Relaxed surfaces of Ir2CuO6 (Cmmm)

Miller indices refer to the conventional cell with roughly a = 6.3 Å, b = 19.2 Å, c = 3.1 Å. A slab's termination, or an adsorbate's site, needn't be the most stable one. Unless it was free, the lattice is the bulk crystal's, which may come from another functional.

A (010) slab (4 Cu, 8 Ir and 24 O atoms), relaxed in r2SCAN:
36
Lattice="3.1285 0 0 0 6.2834 0 0 0 32.6323" pbc="T T F"
O 0 0 7.128
O 1.564 1.896 8.228
O 1.564 4.387 8.228
Ir 1.564 0 8.304
Cu 0 3.142 8.383
O 0 0 9.559
O 0 3.142 10.41
Ir 0 0 11.532
O 1.564 1.213 11.557
Ir 1.564 3.142 11.605
O 1.564 5.07 11.557
O 0 3.142 12.808
O 0 0 13.504
Ir 1.564 0 14.745
O 1.564 1.868 14.732
Cu 0 3.142 14.745
O 1.564 4.416 14.732
O 0 0 15.952
O 0 3.142 16.681
Cu 0 0 17.887
O 1.564 1.274 17.9
Ir 1.564 3.142 17.887
O 1.564 5.009 17.9
O 0 3.142 19.128
O 0 0 19.825
Ir 1.564 0 21.027
O 1.564 1.928 21.075
Ir 0 3.142 21.1
O 1.564 4.355 21.075
O 0 0 22.223
O 0 3.142 23.073
Cu 0 0 24.249
Ir 1.564 3.142 24.328
O 1.564 1.245 24.404
O 1.564 5.038 24.404
O 0 3.142 25.504

A (131) slab (20 Cu, 40 Ir and 120 O atoms), relaxed in r2SCAN:
180
Lattice="7.0192 0 0 -2.8361 20.7792 0 0 0 26.1518" pbc="T T F"
O 2.772 0.708 7.23
O 4.649 2.663 7.154
O -0.068 4.136 7.206
O 1.77 6.227 7.203
O 4.2 7.553 7.228
O -0.908 9.561 7.164
O 1.353 11.098 7.23
O 3.231 13.052 7.154
O -1.486 14.525 7.206
O 0.352 16.617 7.203
O 2.782 17.943 7.228
O -2.327 19.951 7.164
Cu 2.879 2.444 7.988
Ir 6.266 2.556 7.968
Ir 0.104 5.874 7.969
Ir 3.483 6.045 7.966
Cu 4.314 9.291 8.002
Ir 0.681 9.609 7.994
Cu 1.461 12.834 7.988
Ir 4.848 12.946 7.968
Ir -1.314 16.264 7.969
Ir 2.065 16.434 7.966
Cu 2.896 19.681 8.002
Ir -0.737 19.999 7.994
O 0.944 2.052 8.571
O 2.3 8.961 8.561
O -0.474 12.442 8.571
O 0.882 19.351 8.561
O 5.615 0.718 8.697
O 2.834 4.24 8.673
O 5.255 5.577 8.723
O 0.005 7.686 8.734
O 4.197 11.107 8.697
O 1.416 14.63 8.673
O 3.837 15.967 8.723
O -1.413 18.075 8.734
O 5.64 2.954 9.745
O 0.395 5.11 9.748
O 4.222 13.343 9.745
O -1.023 15.499 9.748
O 3.258 1.632 9.823
O 2.839 6.406 9.756
O 4.637 8.538 9.821
O -0.008 9.911 9.76
O 1.84 12.022 9.823
O 1.42 16.796 9.756
O 3.219 18.928 9.821
O -1.426 20.3 9.76
Ir 4.946 1.219 10.498
Cu 1.43 1.327 10.517
Ir 2.143 4.729 10.495
Ir 5.627 4.766 10.503
Ir -0.674 8.205 10.522
Cu 2.827 8.211 10.514
Ir 3.528 11.609 10.498
Cu 0.012 11.717 10.517
Ir 0.725 15.119 10.495
Ir 4.209 15.156 10.503
Ir -2.092 18.594 10.522
Cu 1.409 18.601 10.514
O 6.633 0.945 11.249
O 1.019 7.862 11.248
O 5.215 11.335 11.249
O -0.399 18.252 11.248
O 1.417 3.077 11.287
O 3.856 4.374 11.295
O 5.645 6.53 11.321
O 2.821 9.967 11.283
O -0.001 13.466 11.287
O 2.438 14.763 11.295
O 4.227 16.919 11.321
O 1.403 20.356 11.283
O 1.88 0.488 12.315
O 4.275 1.795 12.296
O 6.033 3.961 12.292
O 1.45 5.266 12.289
O 3.282 7.401 12.333
O 5.678 8.747 12.313
O 0.462 10.878 12.315
O 2.857 12.185 12.296
O 4.615 14.35 12.292
O 0.032 15.656 12.289
O 1.864 17.791 12.333
O 4.26 19.136 12.313
Cu 0.048 0.14 13.077
Ir 3.552 0.104 13.058
Ir 0.745 3.596 13.076
Ir 4.254 3.596 13.076
Cu 1.441 7.051 13.075
Ir 4.956 7.087 13.094
Cu -1.37 10.53 13.077
Ir 2.134 10.493 13.058
Ir -0.674 13.985 13.076
Ir 2.836 13.985 13.076
Cu 0.023 17.441 13.075
Ir 3.538 17.477 13.094
O -0.391 6.703 13.837
O 1.412 8.834 13.839
O 3.809 10.179 13.819
O -1.809 17.092 13.837
O -0.006 19.224 13.839
O 2.391 20.569 13.819
O 0.039 1.925 13.862
O 2.475 3.23 13.86
O 4.233 5.396 13.856
O -1.379 12.315 13.862
O 1.057 13.62 13.86
O 2.815 15.786 13.856
O 2.863 0.661 14.831
O 1.445 11.051 14.831
O 4.652 2.818 14.857
O 0.072 4.114 14.865
O 1.875 6.246 14.903
O 4.269 7.614 14.869
O -0.948 9.719 14.904
O 3.234 13.207 14.857
O -1.346 14.504 14.865
O 0.457 16.636 14.903
O 2.851 18.004 14.869
O -2.366 20.108 14.904
Ir 2.881 2.425 15.649
Cu 0.059 5.864 15.635
Ir 0.745 9.376 15.63
Cu 4.263 9.37 15.638
Ir 1.463 12.815 15.649
Cu -1.359 16.254 15.635
Ir -0.673 19.765 15.63
Cu 2.845 19.759 15.638
Ir 6.365 2.462 15.657
Ir 3.562 5.972 15.654
Ir 4.947 12.851 15.657
Ir 2.144 16.361 15.654
O 5.25 5.559 16.328
O 2.453 9.042 16.331
O 3.832 15.949 16.328
O 1.035 19.432 16.331
O 5.67 0.785 16.396
O 1.094 2.081 16.404
O 2.869 4.237 16.406
O 0.079 7.67 16.391
O 4.252 11.175 16.396
O -0.324 12.471 16.404
O 1.45 14.627 16.406
O -1.339 18.06 16.391
O 3.253 1.614 17.429
O 0.065 9.895 17.418
O 1.835 12.003 17.429
O -1.353 20.285 17.418
O 5.674 2.951 17.479
O 2.893 6.474 17.455
O 4.256 13.34 17.479
O 1.475 16.863 17.455
O 0.545 5.139 17.581
O 4.79 8.619 17.591
O -0.874 15.528 17.581
O 3.372 19.009 17.591
Cu 2.777 8.289 18.149
Cu 1.359 18.679 18.149
Ir 5.025 1.146 18.186
Ir 1.385 1.317 18.183
Ir 2.243 4.635 18.184
Cu 5.629 4.747 18.163
Ir -0.61 7.972 18.158
Ir 3.607 11.536 18.186
Ir -0.033 11.706 18.183
Ir 0.825 15.024 18.184
Cu 4.211 15.137 18.164
Ir -2.028 18.361 18.158
O 6.738 0.964 18.948
O 1.557 3.055 18.946
O 5.737 6.483 18.922
O 2.89 10.028 18.923
O 5.32 11.354 18.948
O 0.139 13.445 18.946
O 4.319 16.873 18.922
O 1.472 20.417 18.923
O 3.859 4.528 18.998
O 0.979 8.02 18.988
O 2.441 14.918 18.998
O -0.439 18.409 18.988

A (100) slab (8 Cu, 16 Ir and 48 O atoms), relaxed in r2SCAN:
72
Lattice="3.1285 0 0 0 19.005 0 0 0 27.482" pbc="T T F"
O 1.564 3.271 7.176
O 1.564 15.734 7.176
O 1.564 0 7.733
Ir 0 0 8.896
Ir 1.564 3.24 8.923
O 0 4.503 8.944
O 0 8.262 8.899
O 0 10.743 8.899
O 0 14.502 8.944
Ir 1.564 15.765 8.923
O 0 1.986 8.97
O 0 17.019 8.97
Ir 1.564 9.502 9.092
Cu 0 6.389 9.335
Cu 0 12.616 9.335
O 1.564 0 10.135
O 1.564 6.392 10.374
O 1.564 12.613 10.374
O 1.564 3.25 10.785
O 1.564 15.754 10.785
O 1.564 9.502 11.006
Ir 1.564 0 12.057
O 0 1.217 12.058
Cu 0 3.164 12.084
Cu 0 15.841 12.084
O 0 17.788 12.058
O 0 5.109 12.217
Ir 0 9.502 12.237
O 0 13.896 12.217
Ir 1.564 6.313 12.272
O 0 7.549 12.252
O 0 11.456 12.252
Ir 1.564 12.692 12.272
O 1.564 3.156 13.358
O 1.564 15.849 13.358
O 1.564 9.502 13.467
O 1.564 0 14.012
O 1.564 6.347 14.122
O 1.564 12.658 14.122
Ir 0 0 15.242
O 0 1.954 15.227
Ir 1.564 3.189 15.207
Ir 1.564 15.816 15.207
O 0 17.051 15.227
O 0 4.394 15.262
O 0 14.611 15.262
Cu 0 6.338 15.395
O 0 8.285 15.421
Ir 1.564 9.502 15.422
O 0 10.72 15.421
Cu 0 12.667 15.395
O 1.564 0 16.473
O 1.564 6.253 16.695
O 1.564 12.752 16.695
O 1.564 3.11 17.105
O 1.564 15.895 17.105
O 1.564 9.502 17.343
Cu 0 3.113 18.145
Cu 0 15.892 18.145
Ir 1.564 0 18.387
O 0 4.999 18.535
O 0 7.517 18.509
O 0 11.488 18.509
O 0 14.006 18.535
O 0 1.241 18.58
Ir 1.564 6.262 18.556
Ir 0 9.502 18.583
Ir 1.564 12.743 18.556
O 0 17.764 18.58
O 1.564 9.502 19.745
O 1.564 6.233 20.303
O 1.564 12.772 20.303

A (201) slab (20 Cu, 40 Ir and 120 O atoms), relaxed in r2SCAN:
180
Lattice="8.8674 0 0 0 19.005 0 0 0 28.041" pbc="T T F"
O 0.67 3.227 6.768
O 5.374 6.127 6.862
Ir 0.991 3.2 8.439
Ir 5.569 6.25 8.545
O 2.665 3.309 8.952
O 1.842 0.073 9.229
O 7.199 6.502 9.179
Ir 1.146 10.272 9.164
O 8.304 11.076 9.316
O 1.928 11.99 9.261
O 6.456 3.207 9.391
O 2.073 6.349 9.412
O 0.12 8.628 9.401
O 6.404 9.426 9.366
O 6.425 15.909 9.379
O 8.84 17.066 9.414
O 8.858 1.99 9.533
O 0.012 4.393 9.54
O 3.96 13.99 9.452
O 8.824 14.569 9.541
O 4.246 1.216 9.608
O 4.497 5.09 9.588
O 4.532 7.475 9.627
O 4.504 11.362 9.575
O 3.897 17.469 9.599
Ir 0.019 18.884 9.587
Cu 4.59 3.041 9.745
Cu 0.278 6.68 9.692
Ir 4.601 9.513 9.694
O 6.979 0.048 9.8
Cu 8.694 12.84 9.78
Cu 4.593 15.718 9.774
O 2.633 9.344 9.881
Ir 3.387 12.633 10.538
Ir 7.835 15.79 10.517
Ir 3.32 18.942 10.494
Ir 7.725 3.211 10.701
Ir 7.728 9.583 10.673
Ir 3.32 6.265 10.756
O 8.633 0.066 11.518
O 2.13 13.827 11.549
O 4.149 3.242 11.63
O 8.64 6.325 11.589
O 4.232 9.345 11.633
O 8.576 12.492 11.617
O 6.679 14.572 11.65
O 4.165 15.736 11.629
Ir 6.672 0.004 11.715
O 2.274 1.185 11.697
O 6.705 17.053 11.707
O 2.206 17.763 11.67
O 6.604 1.969 11.764
O 6.643 4.419 11.798
O 2.189 5.058 11.792
O 6.749 8.277 11.828
O 6.59 10.702 11.803
O 2.321 11.381 11.791
Cu 6.65 12.656 11.842
Cu 2.241 15.792 11.815
Cu 2.25 3.116 11.887
Cu 6.732 6.35 11.907
O 2.209 7.477 11.856
Ir 2.282 9.426 11.874
O 4.673 12.697 11.911
O 0.253 15.879 11.882
O 0.242 3.125 11.967
O 4.688 6.318 12.033
O 4.712 18.928 11.952
O 0.293 9.529 12.088
Ir 1.18 12.644 12.827
Ir 5.633 15.799 12.828
Ir 1.158 18.981 12.833
Ir 5.532 3.187 12.932
Ir 1.09 6.264 12.953
Ir 5.609 9.463 12.977
O 6.42 -0.001 13.708
O 2.02 9.449 13.837
O 2.074 15.766 13.827
O 2.009 3.207 13.942
O 6.43 6.299 13.943
O 6.484 12.629 13.875
O 0.064 13.868 13.923
Cu 0.067 15.806 13.95
O 0.033 17.76 13.929
O 0.064 1.179 13.995
O 4.418 1.933 13.979
Cu 0.034 3.136 14.029
O 8.828 5.078 14.026
O 4.468 10.681 14.042
Cu 4.497 12.638 14.007
O 4.571 14.58 14.01
O 4.526 17.017 13.977
Ir 4.468 18.978 13.96
O 4.468 4.366 14.113
Cu 4.464 6.304 14.087
O 0.006 7.514 14.059
O 4.499 8.257 14.107
Ir 0.063 9.475 14.076
O 0.114 11.435 14.058
O 2.523 12.71 14.095
O 6.969 15.802 14.094
O 6.915 3.127 14.161
O 2.457 6.263 14.209
O 2.511 18.952 14.199
O 6.979 9.502 14.328
Ir 7.867 12.689 15.105
Ir 3.441 15.766 15.083
Ir 7.791 18.966 15.06
Ir 3.352 3.142 15.21
Ir 7.766 6.297 15.208
Ir 3.374 9.478 15.203
O 4.238 0.027 15.948
O 8.712 15.821 16.004
O 8.726 3.195 16.125
O 8.687 9.425 16.084
Cu 2.281 12.618 16.149
O 4.289 12.628 16.07
Cu 6.667 15.853 16.13
O 6.81 1.2 16.233
O 2.21 1.878 16.245
Cu 6.749 3.154 16.195
Cu 2.291 6.289 16.222
O 4.278 6.376 16.154
O 6.757 13.921 16.239
O 2.343 14.56 16.244
O 2.322 16.979 16.18
O 6.65 17.779 16.208
Ir 2.25 18.928 16.163
O 6.694 7.551 16.33
Ir 6.727 9.506 16.322
O 2.258 10.687 16.339
O 6.795 11.472 16.273
O 4.824 2.99 16.42
O 6.72 5.069 16.387
O 0.367 6.234 16.407
O 2.326 8.261 16.366
O 0.383 12.744 16.406
O 4.759 15.827 16.446
O 0.3 18.848 16.403
O 2.401 4.324 16.488
O 4.766 9.569 16.519
Ir 5.674 12.714 17.336
Ir 1.213 15.768 17.28
Ir 5.671 0.08 17.364
Ir 1.144 3.13 17.499
Ir 5.564 6.288 17.52
Ir 1.212 9.439 17.543
O 6.42 9.551 18.236
O 1.9 18.846 18.155
Ir 8.799 0.01 18.342
Cu 4.705 3.337 18.256
Cu 8.806 6.215 18.262
Cu 8.809 12.543 18.291
Cu 4.255 16.183 18.344
O 0.635 7.966 18.437
Ir 4.513 9.382 18.449
O 0.286 10.719 18.428
O 0.037 14.592 18.449
O 0.001 16.977 18.411
O 0.028 1.859 18.461
O 4.575 5.066 18.495
O 4.541 11.493 18.503
O 4.52 13.895 18.497
O 0.571 4.487 18.585
O 4.559 7.564 18.623
O 6.943 12.71 18.646
O 2.46 15.851 18.624
O 4.413 18.131 18.635
O 5.096 1.573 18.72
O 6.974 6.406 18.658
O 6.996 18.928 18.671
O 2.604 2.487 18.776
O 2.69 9.575 18.808
O 6.204 16.004 18.843
Ir 3.386 0.77 18.872
O 1.867 12.811 19.088
Ir 7.829 15.75 19.489
Ir 3.542 12.702 19.598
O 8.015 15.627 21.173
O 3.865 12.73 21.269

A (110) slab (8 Cu, 16 Ir and 48 O atoms), relaxed in r2SCAN:
72
Lattice="3.1285 0 0 0 20.0168 0 0 0 27.012" pbc="T T F"
O 0 11.827 6.903
Ir 1.564 10.842 7.482
O 0 9.582 7.703
O 1.564 14.298 7.66
O 1.564 4.391 7.816
Cu 0 8.044 8.773
O 0 16.045 8.871
O 0 6.178 9.066
Cu 0 17.861 9.212
O 1.564 11.438 9.308
Ir 1.564 14.874 9.317
O 1.564 1.602 9.454
Ir 1.564 5.003 9.457
O 1.564 8.394 9.766
O 0 13.745 9.792
O 1.564 18.656 9.789
O 0 3.849 9.91
Ir 0 11.899 10.451
Ir 0 2.002 10.554
O 1.564 15.637 11.043
O 1.564 5.53 11.246
O 0 10.088 11.17
O 0 0.216 11.314
Ir 1.564 8.931 11.583
O 1.564 12.338 11.589
O 1.564 2.402 11.725
Ir 1.564 19.056 11.672
O 0 7.776 11.916
O 0 17.866 11.911
Cu 0 15.935 12.342
Cu 0 5.928 12.481
O 0 14.096 13.003
O 0 4.115 13.171
O 1.564 9.553 13.324
Ir 1.564 12.954 13.434
O 1.564 19.588 13.443
Ir 1.564 2.968 13.565
O 1.564 16.35 13.556
O 1.564 6.37 13.676
O 0 11.808 13.828
O 0 1.826 13.996
Cu 0 9.995 14.519
Cu 0 20.004 14.657
O 0 8.147 15.084
O 0 18.072 15.087
O 1.564 13.521 15.274
Ir 1.564 16.883 15.327
O 1.564 3.585 15.41
Ir 1.564 6.992 15.417
O 0 15.707 15.687
O 0 5.835 15.829
O 1.564 10.393 15.754
O 1.564 0.287 15.955
Ir 0 13.92 16.446
Ir 0 4.024 16.548
O 0 12.073 17.09
O 0 2.178 17.206
O 1.564 7.527 17.235
O 1.564 17.284 17.21
Ir 1.564 10.919 17.543
O 1.564 14.32 17.546
Ir 1.564 1.049 17.682
O 1.564 4.485 17.692
Cu 0 18.078 17.787
O 0 9.745 17.934
O 0 19.895 18.128
Cu 0 7.878 18.227
O 1.564 11.531 19.184
O 1.564 1.629 19.338
O 0 6.34 19.297
Ir 1.564 5.08 19.517
O 0 4.095 20.096

A (151) slab (20 Cu, 40 Ir and 120 O atoms), relaxed in r2SCAN:
180
Lattice="7.0192 0 0 -0.0473 23.6065 0 0 0 26.1726" pbc="T T F"
O 3.17 10.615 7.211
O 3.147 22.418 7.211
O 5.504 0.32 7.449
O 5.48 12.123 7.449
O 0.347 2.374 7.93
Ir 4.86 10.362 7.893
O 0.324 14.177 7.93
Ir 4.836 22.165 7.893
Cu 1.505 10.35 8
Cu 1.482 22.153 8
O 2.787 3.653 8.189
O 6.624 9.805 8.177
O 2.764 15.456 8.189
O 6.6 21.608 8.177
O 4.288 8.478 8.265
O 4.265 20.282 8.265
Ir 5.706 1.827 8.58
Ir 2.064 2.051 8.648
O 4.736 5.542 8.582
Ir 5.683 13.63 8.58
Ir 2.04 13.854 8.648
O 4.712 17.346 8.582
O 1.384 0.195 8.955
O 6.961 7.047 8.983
O 1.36 11.998 8.955
O 6.937 18.851 8.983
O 3.838 1.409 9.278
Cu 2.943 5.147 9.327
O 3.815 13.212 9.278
Cu 2.919 16.95 9.327
Ir 6.307 5.432 9.427
O 1.858 9.047 9.388
Ir 6.283 17.235 9.427
O 1.835 20.85 9.388
O 4.229 10.439 9.7
O 4.206 22.242 9.7
O 5.632 3.417 9.754
O 0.917 4.704 9.848
O 5.608 15.22 9.754
O 0.893 16.507 9.848
Ir 3.56 8.569 10.033
Ir 3.536 20.373 10.033
Cu 0.027 8.607 10.059
Cu 0.004 20.411 10.059
O 6.006 0.73 10.177
O 5.983 12.533 10.177
O 2.847 6.762 10.389
O 2.823 18.565 10.389
O 1.441 2 10.486
O 1.418 13.803 10.486
Ir 0.735 0.199 10.83
Ir 4.221 0.226 10.839
O 5.214 8.164 10.775
Ir 0.711 12.002 10.83
Ir 4.198 12.029 10.839
O 5.19 19.967 10.775
O 3.244 4.05 10.981
O 3.221 15.854 10.981
O 5.617 5.382 11.214
O 0.001 10.193 11.201
O 5.593 17.185 11.213
O -0.022 21.996 11.201
O 2.427 11.469 11.523
O 2.403 23.273 11.523
Cu 1.428 3.588 11.6
Ir 4.939 3.552 11.605
Cu 1.404 15.391 11.6
Ir 4.915 15.355 11.605
O 0.465 7.427 11.665
O 0.441 19.23 11.665
O 2.826 8.736 11.91
O 2.802 20.539 11.91
O 4.231 1.755 12.033
O 4.207 13.558 12.033
O 6.636 3.075 12.253
Ir 2.151 6.914 12.277
O 6.612 14.878 12.253
Ir 2.128 18.717 12.277
Cu 5.659 6.969 12.362
O 4.614 10.841 12.4
Cu 5.635 18.773 12.362
O 4.591 22.645 12.4
O 0.05 0.303 12.681
O 1.423 5.135 12.701
O 0.026 12.106 12.681
O 1.399 16.939 12.701
O 3.822 6.449 12.962
O 3.799 18.252 12.962
Ir 2.836 10.317 13.086
Ir 6.346 10.317 13.086
Ir 2.812 22.12 13.086
Ir 6.322 22.12 13.086
O 1.873 2.381 13.211
O 1.85 14.184 13.211
O 4.273 3.695 13.472
O 5.646 8.528 13.492
O 4.249 15.498 13.472
O 5.622 20.331 13.492
Cu 0.037 1.861 13.811
O 1.058 9.792 13.772
Cu 0.013 13.664 13.811
O 1.034 21.595 13.772
Ir 3.545 1.916 13.896
O 6.079 5.755 13.92
Ir 3.521 13.719 13.896
O 6.056 17.559 13.92
O 1.465 7.076 14.139
O 1.441 18.879 14.139
O 2.87 0.094 14.263
O 2.846 11.897 14.263
O 5.231 1.403 14.508
O 5.208 13.206 14.508
Cu 4.268 5.243 14.572
Ir 0.757 5.279 14.568
O 3.245 9.164 14.649
Cu 4.244 17.046 14.572
Ir 0.733 17.082 14.568
O 3.222 20.967 14.649
O 0.079 3.448 14.959
O 5.671 10.441 14.972
O 0.055 15.252 14.959
O 5.647 22.244 14.972
O 2.451 4.78 15.192
O 2.428 16.583 15.192
Ir 1.475 8.604 15.333
Ir 4.961 8.631 15.343
Ir 1.451 20.408 15.333
Ir 4.937 20.434 15.343
O 0.482 0.666 15.397
O 0.458 12.47 15.397
O 4.254 6.831 15.687
O 4.231 18.634 15.687
O 2.849 2.068 15.784
O 2.825 13.872 15.783
O 6.709 8.1 15.995
O 6.685 19.904 15.996
Cu 5.668 0.223 16.113
Ir 2.136 0.261 16.14
Cu 5.645 12.026 16.113
Ir 2.112 12.064 16.14
O 4.779 4.127 16.325
O 4.756 15.93 16.325
O 0.064 5.413 16.418
O 0.04 17.217 16.418
O 1.443 10.195 16.473
O 1.419 21.998 16.473
Ir 6.408 3.398 16.745
Ir 6.385 15.202 16.745
Cu 2.753 3.683 16.845
O 3.814 11.587 16.784
Cu 2.729 15.487 16.845
O 3.79 23.39 16.784
O 1.858 7.422 16.895
O 1.834 19.225 16.895
O 5.754 1.783 17.189
O 4.312 8.635 17.217
O 5.73 13.586 17.189
O 4.288 20.438 17.217
Ir 3.632 6.78 17.525
Ir 3.608 18.583 17.525
O 0.96 3.288 17.59
Ir -0.01 7.004 17.592
O 0.937 15.091 17.59
Ir -0.034 18.807 17.592
O 1.407 0.352 17.908
O 1.384 12.155 17.908
O 2.909 5.177 17.983
O 6.067 10.829 17.996
O 2.885 16.981 17.983
O 6.044 22.632 17.996
O 5.349 6.457 18.243
Cu 4.167 10.283 18.172
O 5.325 18.26 18.243
Cu 4.143 22.087 18.172
Ir 0.812 10.272 18.28
Ir 0.789 22.075 18.28
O 0.192 8.51 18.724
O 0.168 20.313 18.724
O 2.502 10.018 18.961
O 2.478 21.822 18.961

A (151) slab (20 Cu, 40 Ir and 120 O atoms), relaxed in r2SCAN:
180
Lattice="7.0192 0 0 -0.0473 23.6065 0 0 0 28.4273" pbc="T T F"
O 3.202 10.608 7.241
O 5.57 12.064 7.511
Ir 4.887 10.33 7.929
O 0.351 14.19 7.93
Cu 1.544 10.32 8.081
O 2.784 15.497 8.224
O 4.327 8.463 8.274
O 6.651 9.696 8.338
Ir 5.713 13.638 8.579
Ir 2.066 13.877 8.649
O 4.689 17.45 8.602
O 1.378 12.004 8.971
O 6.952 18.924 9
O 1.848 8.896 9.338
O 3.834 13.214 9.257
Cu 2.895 17.011 9.366
Ir 6.278 17.303 9.419
O 1.801 20.847 9.368
O 4.223 10.416 9.717
O 5.597 15.267 9.712
O 4.1 22.268 9.738
O 0.88 16.556 9.836
Cu 0.054 8.611 10.024
Ir 3.577 8.534 10.052
Cu 0.032 20.436 10.128
Ir 3.415 20.562 10.141
O 5.994 0.669 10.198
O 5.992 12.569 10.191
O 2.768 18.616 10.448
O 1.412 1.932 10.469
O 2.929 6.746 10.453
O 1.432 13.84 10.476
O 5.115 19.935 10.604
O 5.295 8.1 10.699
Ir 0.719 12.045 10.847
Ir 4.207 12.034 10.822
Ir 4.331 0.169 10.883
Ir 0.69 0.313 10.891
O 3.342 3.843 10.874
O 3.223 15.878 10.977
O 5.576 5.346 11.245
O 0.006 10.266 11.226
O 5.597 17.212 11.21
O -0.008 22.02 11.206
O 0.499 7.408 11.516
O 2.435 11.486 11.512
Cu 1.54 3.446 11.594
Cu 1.408 15.412 11.591
Ir 4.927 15.383 11.578
O 2.417 23.327 11.555
Ir 4.916 3.74 11.711
O 0.418 19.251 11.748
O 2.853 8.737 11.896
O 4.218 13.577 11.996
O 2.797 20.567 11.967
O 4.251 1.735 12.068
O 6.552 3.007 12.118
Ir 2.165 6.912 12.212
O 6.614 14.897 12.223
Cu 5.657 6.947 12.304
Ir 2.107 18.708 12.321
Cu 5.612 18.797 12.35
O 4.618 10.864 12.394
O 4.578 22.642 12.449
O 1.427 5.101 12.596
O 0.054 0.283 12.719
O 0.035 12.153 12.705
O 1.402 16.935 12.724
O 3.794 6.488 13.001
O 3.796 18.27 12.977
Ir 2.836 10.319 13.064
Ir 6.352 10.352 13.076
Ir 6.323 22.105 13.092
Ir 2.792 22.164 13.123
O 1.862 14.211 13.192
O 1.86 2.357 13.264
O 4.259 15.513 13.448
O 4.246 3.695 13.508
O 5.655 8.541 13.46
O 5.601 20.327 13.489
O 1.057 9.804 13.748
Cu 0.045 1.871 13.837
Cu 0.019 13.711 13.845
O 1.02 21.605 13.8
Ir 3.55 1.879 13.924
O 6.063 5.776 13.879
Ir 3.537 13.725 13.85
O 6.067 17.581 13.927
O 1.414 7.09 14.074
O 2.815 11.905 14.221
O 1.44 18.871 14.204
O 2.888 0.079 14.351
O 5.258 1.393 14.546
Ir 0.752 5.29 14.502
O 5.207 13.195 14.498
Cu 4.257 5.298 14.588
O 3.235 9.171 14.625
Ir 0.718 17.051 14.575
Cu 4.235 17.064 14.581
O 3.198 20.972 14.677
O 0.056 3.474 14.917
O 5.673 10.448 14.936
O -0.005 15.262 14.977
O 5.619 22.235 14.965
O 2.442 4.812 15.161
O 2.393 16.565 15.234
Ir 1.463 8.612 15.302
Ir 4.951 8.671 15.333
Ir 4.922 20.424 15.349
O 0.508 0.681 15.424
O 0.458 12.506 15.448
Ir 1.419 20.456 15.361
O 4.248 6.885 15.706
O 2.853 13.84 15.701
O 4.219 18.623 15.72
O 2.876 2.068 15.829
O 6.696 8.134 15.976
O 6.656 19.912 16.031
Cu 5.664 0.222 16.121
Cu 5.661 11.979 16.075
Ir 2.148 12.067 16.105
Ir 2.137 0.257 16.213
O 4.659 15.878 16.202
O 4.77 4.162 16.307
O 0.051 5.434 16.358
O 0.036 17.198 16.429
O 1.458 10.208 16.458
O 1.402 22.039 16.53
Ir 6.405 3.428 16.714
O 3.837 11.524 16.677
Cu 2.762 3.722 16.831
Cu 2.846 15.363 16.834
Ir 6.347 15.393 16.847
O 1.837 7.448 16.87
O 1.82 19.289 16.913
O 3.756 23.367 16.909
O 5.746 1.823 17.18
O 4.263 8.755 17.219
O 5.677 13.563 17.215
O 4.249 20.509 17.199
O 1.032 14.897 17.448
Ir 3.612 6.856 17.534
Ir 6.991 7 17.542
O 0.96 3.326 17.551
Ir 0.048 18.742 17.603
Ir 3.536 18.731 17.579
O 5.979 22.675 17.726
O 6.159 10.84 17.821
O 2.823 16.935 17.949
O 1.373 0.423 17.972
O 2.89 5.237 17.956
O 1.487 12.159 17.977
O 5.328 6.5 18.227
O 5.282 18.207 18.234
Ir 0.84 10.213 18.284
Cu 4.222 10.339 18.297
Ir 0.678 22.241 18.373
Cu 4.201 22.165 18.401
O 3.375 14.219 18.588
O 0.155 8.508 18.687
O 5.677 15.508 18.713
O 0.032 20.359 18.708
Ir 4.995 13.473 19.006
O 2.454 9.928 19.057
Cu 1.36 13.765 19.059
O 2.406 21.879 19.087
O 0.42 17.561 19.168
O 4.322 11.852 19.425
O 2.876 18.771 19.454
O 6.585 13.325 19.823
Ir 2.188 16.899 19.776
Ir 5.561 17.137 19.846
O 4.622 21.079 20.087
O 1.471 15.278 20.201
O 6.946 22.312 20.151
Cu 2.71 20.456 20.344
O 3.904 16.585 20.495
Ir 6.387 20.446 20.496
O 5.704 18.711 20.914
O 1.052 20.167 21.184
